Relaxed structures from a DFT study of Ta(N(CH3)2) adsorbed on N-terminated ε-TaN(10-11)

They can include metastable forms and reference structures, such as a clean host or a free molecule. Learned potentials proposed many of the starting structures, and made any amorphous part.

A slab (C2H6N49Ta49), relaxed in rev-vdW-DF2 with the first 56 atoms held:
106
Lattice="10.7408 0 0 0 10.4199 0 0 0 27.5" pbc="T T F"
N 3.712 1.023 6
N 9.083 3.628 6
N 3.712 6.233 6
N 9.083 8.838 6
Ta 5.541 0 6.553
Ta 0.17 2.605 6.553
Ta 5.541 5.21 6.553
Ta 0.17 7.815 6.553
Ta 2.224 0 6.961
N 7.594 0.559 6.961
Ta 7.594 2.605 6.961
N 2.224 3.164 6.961
Ta 2.224 5.21 6.961
N 7.594 5.769 6.961
Ta 7.594 7.815 6.961
N 2.224 8.374 6.961
Ta 9.648 0 7.369
Ta 4.277 2.605 7.369
Ta 9.648 5.21 7.369
Ta 4.277 7.815 7.369
N 0.735 1.023 7.922
N 6.106 3.628 7.922
N 0.735 6.233 7.922
N 6.106 8.838 7.922
N 5.292 1.023 8.447
N 10.662 3.628 8.447
N 5.292 6.233 8.447
N 10.662 8.838 8.447
Ta 7.12 0 9
Ta 1.75 2.605 9
Ta 7.12 5.21 9
Ta 1.75 7.815 9
Ta 3.803 0 9.408
N 9.174 0.559 9.408
Ta 9.174 2.605 9.408
N 3.803 3.164 9.408
Ta 3.803 5.21 9.408
N 9.174 5.769 9.408
Ta 9.174 7.815 9.408
N 3.803 8.374 9.408
Ta 0.486 0 9.816
Ta 5.857 2.605 9.816
Ta 0.486 5.21 9.816
Ta 5.857 7.815 9.816
N 2.315 1.023 10.369
N 7.685 3.628 10.369
N 2.315 6.233 10.369
N 7.685 8.838 10.369
N 6.872 1.023 10.894
N 1.501 3.628 10.894
N 6.872 6.233 10.894
N 1.501 8.838 10.894
Ta 8.7 0 11.447
Ta 3.33 2.605 11.447
Ta 8.7 5.21 11.447
Ta 3.33 7.815 11.447
N 5.39 3.173 11.838
Ta 0.029 7.789 11.848
N 0.012 0.554 11.855
Ta 0.012 2.597 11.856
Ta 5.387 5.207 11.852
N 0.01 5.751 11.861
N 5.383 8.37 11.858
Ta 5.396 10.412 11.867
Ta 7.442 2.598 12.267
Ta 2.06 5.213 12.266
Ta 7.443 7.812 12.265
Ta 2.067 10.417 12.273
N 3.898 1.027 12.794
N 9.263 3.628 12.797
N 3.892 6.234 12.805
N 9.29 8.82 12.785
N 8.438 0.972 13.344
N 3.025 3.618 13.33
N 8.413 6.211 13.333
N 3.05 8.828 13.351
Ta 4.908 2.66 13.883
Ta 10.345 5.183 13.94
Ta 4.966 7.852 13.938
Ta 10.364 10.393 13.925
N 1.646 0.571 14.34
Ta 1.498 2.583 14.288
N 6.982 3.22 14.273
Ta 6.851 5.268 14.282
N 1.62 5.785 14.324
Ta 1.512 7.797 14.271
N 7.025 8.374 14.336
Ta 6.922 10.383 14.291
Ta 3.756 0.068 14.595
Ta 3.716 5.245 14.602
Ta 9.102 7.84 14.592
Ta 9.072 2.55 14.665
N 0.004 3.539 15.167
N 5.362 6.232 15.164
N 0.019 8.774 15.163
N 5.422 1.049 15.338
Ta 6.585 2.492 16.124
N 6.529 3.811 17.63
H 4.425 3.927 17.686
H 8.633 3.92 17.839
H 5.272 5.474 17.987
H 7.77 5.451 18.139
C 5.304 4.382 18.168
C 7.722 4.354 18.276
H 5.231 4.208 19.258
H 7.712 4.139 19.361

A slab (C2H6N49Ta49), relaxed in rev-vdW-DF2 with the first 56 atoms held:
106
Lattice="10.7408 0 0 0 10.4199 0 0 0 27.5" pbc="T T F"
N 3.712 1.023 6
N 9.083 3.628 6
N 3.712 6.233 6
N 9.083 8.838 6
Ta 5.541 0 6.553
Ta 0.17 2.605 6.553
Ta 5.541 5.21 6.553
Ta 0.17 7.815 6.553
Ta 2.224 0 6.961
N 7.594 0.559 6.961
Ta 7.594 2.605 6.961
N 2.224 3.164 6.961
Ta 2.224 5.21 6.961
N 7.594 5.769 6.961
Ta 7.594 7.815 6.961
N 2.224 8.374 6.961
Ta 9.648 0 7.369
Ta 4.277 2.605 7.369
Ta 9.648 5.21 7.369
Ta 4.277 7.815 7.369
N 0.735 1.023 7.922
N 6.106 3.628 7.922
N 0.735 6.233 7.922
N 6.106 8.838 7.922
N 5.292 1.023 8.447
N 10.662 3.628 8.447
N 5.292 6.233 8.447
N 10.662 8.838 8.447
Ta 7.12 0 9
Ta 1.75 2.605 9
Ta 7.12 5.21 9
Ta 1.75 7.815 9
Ta 3.803 0 9.408
N 9.174 0.559 9.408
Ta 9.174 2.605 9.408
N 3.803 3.164 9.408
Ta 3.803 5.21 9.408
N 9.174 5.769 9.408
Ta 9.174 7.815 9.408
N 3.803 8.374 9.408
Ta 0.486 0 9.816
Ta 5.857 2.605 9.816
Ta 0.486 5.21 9.816
Ta 5.857 7.815 9.816
N 2.315 1.023 10.369
N 7.685 3.628 10.369
N 2.315 6.233 10.369
N 7.685 8.838 10.369
N 6.872 1.023 10.894
N 1.501 3.628 10.894
N 6.872 6.233 10.894
N 1.501 8.838 10.894
Ta 8.7 0 11.447
Ta 3.33 2.605 11.447
Ta 8.7 5.21 11.447
Ta 3.33 7.815 11.447
Ta 0.029 2.579 11.849
N 5.387 8.38 11.829
N 0.01 0.541 11.863
N 5.386 3.163 11.859
Ta 5.396 5.204 11.864
N 0.012 5.764 11.853
Ta 0.011 7.807 11.857
Ta 5.384 10.416 11.85
Ta 2.062 0.004 12.269
Ta 7.446 2.605 12.268
Ta 2.067 5.206 12.271
Ta 7.44 7.805 12.263
N 3.895 1.024 12.806
N 9.291 3.611 12.786
N 3.894 6.235 12.79
N 9.261 8.838 12.8
N 8.41 0.997 13.344
N 8.44 6.181 13.341
N 3.021 8.826 13.335
N 3.054 3.619 13.352
Ta 4.976 2.646 13.938
Ta 10.366 5.184 13.924
Ta 4.902 7.868 13.864
Ta 10.347 10.394 13.942
Ta 6.849 0.029 14.282
N 1.625 0.578 14.324
Ta 1.513 2.589 14.271
N 7.028 3.189 14.334
Ta 6.916 5.194 14.298
N 1.644 5.778 14.338
Ta 1.491 7.79 14.283
N 6.965 8.402 14.253
Ta 3.727 0.036 14.606
Ta 9.104 2.633 14.594
Ta 3.751 5.283 14.595
Ta 9.071 7.76 14.663
N 5.374 1.024 15.151
N 0.019 3.565 15.163
N 0 8.75 15.166
N 5.403 6.296 15.333
Ta 6.607 7.678 16.151
N 6.84 8.006 18.1
H 8.573 9.197 18.124
H 5.052 6.901 18.381
C 7.822 8.798 18.82
C 5.796 7.47 18.967
H 7.34 9.644 19.345
H 5.257 8.278 19.495
H 8.344 8.183 19.577
H 6.219 6.784 19.724

A slab (C2H6N49Ta49), relaxed in rev-vdW-DF2 with the first 56 atoms held:
106
Lattice="10.7408 0 0 0 10.4199 0 0 0 27.5" pbc="T T F"
N 3.712 1.023 6
N 9.083 3.628 6
N 3.712 6.233 6
N 9.083 8.838 6
Ta 5.541 0 6.553
Ta 0.17 2.605 6.553
Ta 5.541 5.21 6.553
Ta 0.17 7.815 6.553
Ta 2.224 0 6.961
N 7.594 0.559 6.961
Ta 7.594 2.605 6.961
N 2.224 3.164 6.961
Ta 2.224 5.21 6.961
N 7.594 5.769 6.961
Ta 7.594 7.815 6.961
N 2.224 8.374 6.961
Ta 9.648 0 7.369
Ta 4.277 2.605 7.369
Ta 9.648 5.21 7.369
Ta 4.277 7.815 7.369
N 0.735 1.023 7.922
N 6.106 3.628 7.922
N 0.735 6.233 7.922
N 6.106 8.838 7.922
N 5.292 1.023 8.447
N 10.662 3.628 8.447
N 5.292 6.233 8.447
N 10.662 8.838 8.447
Ta 7.12 0 9
Ta 1.75 2.605 9
Ta 7.12 5.21 9
Ta 1.75 7.815 9
Ta 3.803 0 9.408
N 9.174 0.559 9.408
Ta 9.174 2.605 9.408
N 3.803 3.164 9.408
Ta 3.803 5.21 9.408
N 9.174 5.769 9.408
Ta 9.174 7.815 9.408
N 3.803 8.374 9.408
Ta 0.486 0 9.816
Ta 5.857 2.605 9.816
Ta 0.486 5.21 9.816
Ta 5.857 7.815 9.816
N 2.315 1.023 10.369
N 7.685 3.628 10.369
N 2.315 6.233 10.369
N 7.685 8.838 10.369
N 6.872 1.023 10.894
N 1.501 3.628 10.894
N 6.872 6.233 10.894
N 1.501 8.838 10.894
Ta 8.7 0 11.447
Ta 3.33 2.605 11.447
Ta 8.7 5.21 11.447
Ta 3.33 7.815 11.447
N 0.009 0.547 11.848
N 5.39 3.167 11.841
Ta 0.013 2.591 11.851
Ta 5.388 5.202 11.857
N 0.01 5.751 11.861
Ta 0.027 7.789 11.851
N 5.384 8.376 11.859
Ta 5.393 10.418 11.864
Ta 7.444 2.593 12.278
Ta 2.063 5.217 12.266
Ta 7.442 7.814 12.268
Ta 2.062 10.412 12.265
N 3.885 1.025 12.787
N 9.27 3.621 12.8
N 3.9 6.236 12.806
N 9.284 8.822 12.787
N 8.429 0.975 13.335
N 3.025 3.619 13.332
N 8.405 6.204 13.336
N 3.051 8.83 13.352
Ta 4.887 2.65 13.877
Ta 10.354 5.189 13.943
Ta 4.977 7.853 13.94
Ta 10.355 10.403 13.914
N 1.628 0.556 14.344
Ta 1.497 2.576 14.266
N 6.981 3.197 14.312
Ta 6.854 5.246 14.298
N 1.63 5.792 14.326
Ta 1.502 7.806 14.273
N 7.025 8.397 14.337
Ta 6.905 10.41 14.309
Ta 3.709 0.073 14.592
Ta 3.723 5.252 14.606
Ta 9.096 7.834 14.592
Ta 9.094 2.538 14.671
N 0.037 3.564 15.155
N 5.368 6.237 15.163
N 0.007 8.78 15.167
N 5.359 1.07 15.347
Ta 6.654 2.328 16.115
N 8.585 2.412 16.927
H 9.483 0.516 17.124
H 7.47 4.2 17.334
H 9.222 4.413 17.387
C 9.479 1.486 17.635
C 8.429 3.689 17.644
H 10.511 1.879 17.655
H 9.135 1.349 18.679
H 8.383 3.534 18.735

A slab (C2H6N49Ta49), relaxed in rev-vdW-DF2 with the first 56 atoms held:
106
Lattice="10.7408 0 0 0 10.4199 0 0 0 27.5" pbc="T T F"
N 3.712 1.023 6
N 9.083 3.628 6
N 3.712 6.233 6
N 9.083 8.838 6
Ta 5.541 0 6.553
Ta 0.17 2.605 6.553
Ta 5.541 5.21 6.553
Ta 0.17 7.815 6.553
Ta 2.224 0 6.961
N 7.594 0.559 6.961
Ta 7.594 2.605 6.961
N 2.224 3.164 6.961
Ta 2.224 5.21 6.961
N 7.594 5.769 6.961
Ta 7.594 7.815 6.961
N 2.224 8.374 6.961
Ta 9.648 0 7.369
Ta 4.277 2.605 7.369
Ta 9.648 5.21 7.369
Ta 4.277 7.815 7.369
N 0.735 1.023 7.922
N 6.106 3.628 7.922
N 0.735 6.233 7.922
N 6.106 8.838 7.922
N 5.292 1.023 8.447
N 10.662 3.628 8.447
N 5.292 6.233 8.447
N 10.662 8.838 8.447
Ta 7.12 0 9
Ta 1.75 2.605 9
Ta 7.12 5.21 9
Ta 1.75 7.815 9
Ta 3.803 0 9.408
N 9.174 0.559 9.408
Ta 9.174 2.605 9.408
N 3.803 3.164 9.408
Ta 3.803 5.21 9.408
N 9.174 5.769 9.408
Ta 9.174 7.815 9.408
N 3.803 8.374 9.408
Ta 0.486 0 9.816
Ta 5.857 2.605 9.816
Ta 0.486 5.21 9.816
Ta 5.857 7.815 9.816
N 2.315 1.023 10.369
N 7.685 3.628 10.369
N 2.315 6.233 10.369
N 7.685 8.838 10.369
N 6.872 1.023 10.894
N 1.501 3.628 10.894
N 6.872 6.233 10.894
N 1.501 8.838 10.894
Ta 8.7 0 11.447
Ta 3.33 2.605 11.447
Ta 8.7 5.21 11.447
Ta 3.33 7.815 11.447
N 0.018 5.774 11.833
Ta 5.399 10.395 11.848
N 0.015 0.558 11.858
Ta 0.025 2.599 11.864
N 5.382 3.159 11.853
Ta 5.382 5.201 11.857
Ta 0.014 7.81 11.851
N 5.381 8.357 11.861
Ta 2.074 0 12.267
Ta 7.435 2.6 12.271
Ta 2.07 5.202 12.268
Ta 7.433 7.819 12.267
N 3.919 1.007 12.786
N 9.263 3.627 12.791
N 3.893 6.233 12.801
N 9.266 8.839 12.805
N 8.421 1.012 13.347
N 3.068 3.577 13.341
N 8.395 6.221 13.335
N 3.043 8.815 13.341
Ta 10.34 0.042 13.937
Ta 4.992 2.58 13.925
Ta 10.273 5.258 13.873
Ta 4.981 7.791 13.939
N 1.654 0.58 14.333
Ta 1.543 2.586 14.299
N 7.013 3.171 14.337
Ta 6.868 5.181 14.279
N 1.61 5.81 14.272
Ta 1.477 7.858 14.27
N 6.997 8.394 14.324
Ta 6.881 10.404 14.269
Ta 3.733 0.028 14.593
Ta 9.117 2.668 14.595
Ta 9.097 7.85 14.606
Ta 3.722 5.155 14.662
N 5.387 0.961 15.164
N 5.382 6.148 15.164
N 0.005 8.84 15.155
N 0.009 3.68 15.321
Ta 1.214 5.085 16.133
H 1.515 3.62 18.008
N 1.139 5.705 18.009
H 0.705 7.739 18.157
C 1.352 4.463 18.735
C 0.882 6.876 18.812
H 0.483 4.183 19.361
H 2.265 4.481 19.357
H 10.736 6.734 19.458
H 1.743 7.107 19.468

A slab (C2H6N49Ta49), relaxed in rev-vdW-DF2 with the first 56 atoms held:
106
Lattice="10.7408 0 0 0 10.4199 0 0 0 27.5" pbc="T T F"
N 3.712 1.023 6
N 9.083 3.628 6
N 3.712 6.233 6
N 9.083 8.838 6
Ta 5.541 0 6.553
Ta 0.17 2.605 6.553
Ta 5.541 5.21 6.553
Ta 0.17 7.815 6.553
Ta 2.224 0 6.961
N 7.594 0.559 6.961
Ta 7.594 2.605 6.961
N 2.224 3.164 6.961
Ta 2.224 5.21 6.961
N 7.594 5.769 6.961
Ta 7.594 7.815 6.961
N 2.224 8.374 6.961
Ta 9.648 0 7.369
Ta 4.277 2.605 7.369
Ta 9.648 5.21 7.369
Ta 4.277 7.815 7.369
N 0.735 1.023 7.922
N 6.106 3.628 7.922
N 0.735 6.233 7.922
N 6.106 8.838 7.922
N 5.292 1.023 8.447
N 10.662 3.628 8.447
N 5.292 6.233 8.447
N 10.662 8.838 8.447
Ta 7.12 0 9
Ta 1.75 2.605 9
Ta 7.12 5.21 9
Ta 1.75 7.815 9
Ta 3.803 0 9.408
N 9.174 0.559 9.408
Ta 9.174 2.605 9.408
N 3.803 3.164 9.408
Ta 3.803 5.21 9.408
N 9.174 5.769 9.408
Ta 9.174 7.815 9.408
N 3.803 8.374 9.408
Ta 0.486 0 9.816
Ta 5.857 2.605 9.816
Ta 0.486 5.21 9.816
Ta 5.857 7.815 9.816
N 2.315 1.023 10.369
N 7.685 3.628 10.369
N 2.315 6.233 10.369
N 7.685 8.838 10.369
N 6.872 1.023 10.894
N 1.501 3.628 10.894
N 6.872 6.233 10.894
N 1.501 8.838 10.894
Ta 8.7 0 11.447
Ta 3.33 2.605 11.447
Ta 8.7 5.21 11.447
Ta 3.33 7.815 11.447
N 5.388 3.169 11.834
Ta 0.028 7.79 11.848
N 0.011 0.554 11.853
Ta 0.012 2.596 11.857
Ta 5.384 5.205 11.851
N 0.011 5.752 11.861
N 5.385 8.373 11.858
Ta 5.396 10.413 11.864
Ta 7.44 2.597 12.269
Ta 2.063 5.214 12.267
Ta 7.445 7.815 12.266
Ta 2.064 10.415 12.27
N 3.893 1.022 12.791
N 9.264 3.628 12.801
N 3.895 6.234 12.805
N 9.289 8.822 12.786
N 8.439 0.973 13.341
N 3.025 3.616 13.335
N 8.414 6.21 13.341
N 3.05 8.826 13.347
Ta 4.903 2.653 13.874
Ta 10.352 5.186 13.939
Ta 4.969 7.857 13.937
Ta 10.362 10.395 13.925
N 1.643 0.565 14.337
Ta 1.498 2.576 14.279
N 6.981 3.206 14.274
Ta 6.847 5.254 14.27
N 1.626 5.788 14.324
Ta 1.511 7.799 14.269
N 7.024 8.395 14.333
Ta 6.914 10.4 14.299
Ta 3.747 0.063 14.595
Ta 3.726 5.245 14.606
Ta 9.103 7.843 14.593
Ta 9.093 2.55 14.662
N 0.012 3.543 15.164
N 5.375 6.235 15.155
N 0.017 8.775 15.164
N 5.378 1.074 15.321
Ta 6.587 2.474 16.134
H 6.94 1.005 17.98
N 6.508 3.078 18.015
H 6.022 5.099 18.195
C 6.761 1.833 18.721
C 6.226 4.23 18.836
H 7.68 1.866 19.333
H 5.907 1.52 19.351
H 5.345 4.057 19.485
H 7.083 4.474 19.491
